Relaxed structures from a DFT study of Hf(NEt2)4 adsorbed on dried amorphous SiO2, with strained, exposed Si and 1.4 free OH per nm²

They can include metastable forms and reference structures, such as a clean host or a free molecule. Learned potentials proposed many of the starting structures, and made any amorphous part.

A slab (H16O116Si58), relaxed in r2SCAN+rVV10 with the first 68 atoms held:
190
Lattice="16.9037 0 0 -0.0083 17.1644 0 0 0 27" pbc="T T F"
H 10.616 1.342 5
H 2.16 9.924 5
H 2.668 0.668 5.221
H 15.612 7.37 5.189
H 7.798 8.538 5.236
H 11.116 9.251 5.221
H 7.156 15.953 5.189
H 16.245 17.12 5.236
O 8.445 7.943 5.618
O 16.893 16.526 5.618
O 2.127 1.013 5.933
O 10.575 9.595 5.933
O 16.772 5.327 6.092
O 8.316 13.909 6.092
H 2.018 3.974 6.212
H 10.465 12.556 6.212
Si 10.798 1.415 6.449
Si 15.903 6.655 6.436
Si 2.342 9.997 6.449
Si 7.447 15.237 6.436
O 12.301 2.023 6.744
Si 9.534 8.569 6.654
O 3.845 10.605 6.744
Si 1.078 17.151 6.654
H 5.013 0.811 6.884
H 13.46 9.393 6.884
Si 1.007 4.649 7.027
Si 9.455 13.231 7.027
O 9.667 2.399 7.086
O 14.518 6.223 7.147
O 2.218 8.501 7.092
O 1.211 10.981 7.086
O 6.062 14.805 7.147
O 10.665 17.083 7.092
O 10.306 7.273 7.21
O 1.85 15.855 7.21
O 16.693 7.598 7.481
O 8.237 16.18 7.481
O 14.925 2.126 7.704
O 6.469 10.708 7.704
O 0.374 0.865 7.784
O 1.732 5.891 7.81
O 8.822 9.447 7.784
O 10.179 14.474 7.81
O 10.386 4.781 7.875
O 1.93 13.363 7.875
Si 13.327 1.973 8
O 0.263 3.551 7.951
Si 1.32 7.47 7.968
Si 4.871 10.555 8
O 8.71 12.133 7.951
Si 9.767 16.052 7.968
Si 16.445 2.143 8.301
Si 9.608 3.451 8.312
Si 10.825 6.255 8.346
Si 7.989 10.725 8.301
Si 1.152 12.034 8.312
Si 2.369 14.837 8.346
O 13.062 0.506 8.647
O 4.606 9.089 8.647
O 8.096 3.811 8.835
O 16.543 12.393 8.835
O 12.956 3.131 9.101
O 4.5 11.713 9.101
O 10.351 2.717 9.562
O 1.894 11.3 9.562
O 10.039 6.651 9.685
O 1.583 15.233 9.685
Si 5.152 0.89 8.355
Si 13.6 9.472 8.355
O 6.349 1.944 8.524
O 14.796 10.526 8.524
Si 13.981 6.534 8.634
Si 5.525 15.117 8.634
O 12.408 6.19 8.651
O 3.953 14.772 8.651
O 14.128 8.087 9.006
O 5.672 16.669 9.006
O 3.821 1.307 9.206
O 12.268 9.889 9.206
Si 7.025 2.902 9.606
O 14.955 5.73 9.642
O 1.293 7.813 9.551
Si 15.472 11.484 9.606
O 6.5 14.313 9.642
O 9.74 16.395 9.551
O 16.553 1.885 9.87
O 8.098 10.467 9.87
Si 13.181 0.195 10.275
O 5.829 3.767 10.279
Si 4.726 8.777 10.275
O 14.276 12.348 10.28
O 0.29 4.324 10.545
O 8.739 12.906 10.545
O 7.951 2.079 10.666
Si 13.239 3.12 10.683
O 6.174 8.215 10.722
O 16.398 10.661 10.666
Si 4.784 11.703 10.682
O 14.621 16.797 10.722
Si 3.33 1.353 10.764
Si 15.669 4.839 10.76
O 3.567 7.772 10.783
Si 11.778 9.934 10.765
Si 7.214 13.421 10.759
O 12.014 16.354 10.783
O 2.084 2.383 10.874
Si 0.521 2.742 10.921
O 14.81 3.459 10.876
O 10.532 10.964 10.874
Si 8.969 11.324 10.921
O 6.355 12.041 10.874
Si 9.543 2.312 10.956
Si 1.968 7.989 11.01
Si 1.087 10.895 10.956
Si 10.415 16.571 11.01
O 12.949 1.587 11.084
O 4.494 10.17 11.084
Si 10.081 7.341 11.162
O 11.294 8.445 11.23
Si 1.625 15.923 11.162
O 2.838 17.028 11.23
O 10.141 0.927 11.525
O 8.705 8.137 11.496
O 1.685 9.509 11.525
O 0.249 16.72 11.496
O 12.554 4.241 11.643
O 4.098 12.823 11.643
O 4.548 1.975 11.678
O 12.996 10.556 11.679
Si 5.239 3.466 11.766
Si 13.687 12.048 11.767
O 9.714 3.515 12.013
Si 7.164 8.057 12.007
O 1.258 12.097 12.013
Si 15.611 16.639 12.007
O 1.406 6.973 12.14
O 9.854 15.555 12.14
O 15.632 5.54 12.187
O 7.177 14.12 12.188
O 16.758 2.417 12.337
O 10.27 6.154 12.255
O 8.302 10.999 12.337
O 1.815 14.737 12.255
O 4.137 4.506 12.351
O 12.585 13.087 12.353
O 6.963 6.548 12.562
O 15.41 15.131 12.562
O 6.568 3.745 12.688
O 15.016 12.327 12.688
Si 9.963 4.753 13.025
Si 1.507 13.335 13.025
O 15.259 0.648 13.133
O 6.804 9.23 13.133
Si 15.363 2.305 13.217
Si 6.907 10.887 13.217
O 13.736 2.739 13.322
Si 12.893 4.179 13.277
O 5.281 11.321 13.322
Si 4.438 12.761 13.277
Si 6.95 5.166 13.42
Si 15.398 13.748 13.42
Si 15.618 5.083 13.748
Si 7.162 13.664 13.748
Si 1.387 6.699 13.76
Si 9.835 15.281 13.76
O 11.361 4.38 13.865
Si 4.068 4.915 13.949
O 8.54 4.95 13.869
O 2.905 12.963 13.865
O 0.085 13.533 13.869
Si 12.517 13.497 13.95
O 13.956 5.236 13.979
O 5.501 13.818 13.979
O 2.793 5.92 14.102
O 11.241 14.501 14.103
O 15.877 3.531 14.23
O 7.421 12.113 14.231
O 0.018 5.923 14.277
O 8.466 14.505 14.277
H 10.488 0.147 14.449
O 5.602 5.401 14.364
H 2.028 8.732 14.446
O 14.05 13.983 14.365
O 1.334 8.086 14.588
O 9.783 16.668 14.589
O 3.811 3.617 14.885
O 12.26 12.199 14.886
H 2.905 3.328 15.009
H 11.354 11.911 15.012

The free adsorbate (C16H40HfN4), relaxed in r2SCAN+rVV10:
61
C16H40HfN4
Hf 0.045 0.123 -0.099
C 2.642 -3.039 -0.934
C 1.373 -2.44 -1.539
N 0.5 -1.811 -0.568
C -0.233 -2.734 0.295
C -1.334 -3.528 -0.404
H 3.214 -2.269 -0.412
H 2.411 -3.828 -0.216
H 3.274 -3.474 -1.711
H 1.658 -1.687 -2.28
H 0.84 -3.22 -2.102
H 0.454 -3.422 0.808
H -0.702 -2.15 1.104
H -1.836 -4.192 0.303
H -2.078 -2.851 -0.827
H -0.936 -4.145 -1.21
C 0.044 -0.792 3.862
C 1.1 -0.506 2.797
N 0.675 0.471 1.806
C 0.759 1.853 2.264
C 2.171 2.43 2.224
H 0.411 -1.519 4.591
H -0.862 -1.193 3.402
H -0.232 0.113 4.406
H 2.028 -0.177 3.287
H 1.351 -1.438 2.282
H 0.348 1.945 3.28
H 0.112 2.476 1.633
H 2.54 2.436 1.197
H 2.86 1.839 2.829
H 2.186 3.454 2.604
C 2.659 0.888 -2.972
C 2.285 1.131 -1.511
N 0.904 1.536 -1.293
C 0.578 2.815 -1.885
C -0.743 3.373 -1.386
H 3.661 0.461 -3.051
H 1.95 0.205 -3.444
H 2.65 1.822 -3.536
H 2.979 1.875 -1.085
H 2.476 0.202 -0.941
H 0.542 2.746 -2.984
H 1.383 3.536 -1.658
H -0.721 3.526 -0.305
H -0.953 4.333 -1.862
H -1.568 2.693 -1.604
C -2.102 -0.2 -2.472
C -2.864 0.096 -1.188
N -1.986 0.392 -0.068
C -2.714 0.887 1.091
C -3.605 -0.154 1.767
H -1.485 0.651 -2.772
H -2.794 -0.42 -3.286
H -1.446 -1.067 -2.351
H -3.534 0.957 -1.359
H -3.526 -0.756 -0.969
H -3.333 1.752 0.799
H -1.99 1.253 1.825
H -4.066 0.259 2.666
H -3.015 -1.027 2.055
H -4.407 -0.49 1.109
